Relaxed point defects in TaAs (P-6m2)

Each is one defect in a periodic cell, named by the atoms that it adds and removes. Nearby atoms may have rearranged, and its site needn't be the most stable one. Unless it was free, the lattice is the bulk crystal's, which may come from another functional.

One interstitial H atom (As16HTa16), relaxed in r2SCAN with the lattice free:
33
Lattice="-6.8295 -5.9202 0 -6.8295 5.9202 0 0 5.9202 -6.8908" pbc="T T T"
As -10.258 1.978 -5.206
As -6.868 1.994 -5.212
As -3.4 1.994 -5.212
As -11.963 4.909 -5.221
As -8.547 4.945 -5.207
As -5.134 4.944 -5.208
As -1.721 4.945 -5.207
As -6.84 7.898 -5.206
Ta -6.85 -0.001 -3.481
H -5.134 0.993 -3.481
Ta -11.963 2.958 -3.481
Ta -8.559 2.976 -3.481
Ta -5.134 2.982 -3.481
Ta -1.709 2.976 -3.481
Ta -10.248 5.919 -3.481
Ta -6.841 5.927 -3.481
Ta -3.427 5.927 -3.481
As -6.84 -3.942 -1.757
As -8.55 -0.975 -1.756
As -10.258 1.978 -1.757
As -6.868 1.994 -1.751
As -3.4 1.994 -1.751
As -8.547 4.945 -1.756
As -5.134 4.944 -1.755
As -5.134 -1.012 -1.742
Ta -5.134 -2.964 -0.026
Ta -8.549 -2.945 -0.036
Ta -10.257 0.01 -0.032
Ta -6.84 0.01 -0.04
Ta -3.428 0.01 -0.04
Ta -8.549 2.975 -0.036
Ta -5.134 2.957 -0.046
Ta -6.84 5.93 -0.032
